Relaxed crystal structures

AgCr2Se3Br (R-3m), relaxed in PBE:
{"group": "R-3m", "cell": {"a": 7.742, "c": 18.534}, "sites": [["Ag", "6c", 0, 0, 0.0953], ["Cr", "3b", 0, 0, 0.5], ["Cr", "9e", 0.5, 0, 0], ["Br", "6c", 0, 0, 0.2578], ["Se", "18h", 0.1889, -0.1889, 0.0775]]}

AgCrSe2 (Fd-3m), relaxed in PBE:
{"group": "Fd-3m", "origin": 2, "cell": {"a": 10.86}, "sites": [["Ag", "16c", 0, 0, 0], ["Cr", "16d", 0.5, 0.5, 0.5], ["Se", "32e", 0.2621, 0.2621, 0.2621]]}

CrSeI (F-43m), relaxed in PBE:
{"group": "F-43m", "cell": {"a": 11.05}, "sites": [["Cr", "16e", 0.115, 0.115, 0.115], ["Se", "16e", 0.8903, 0.8903, 0.8903], ["I", "16e", 0.3725, 0.3725, 0.3725]]}
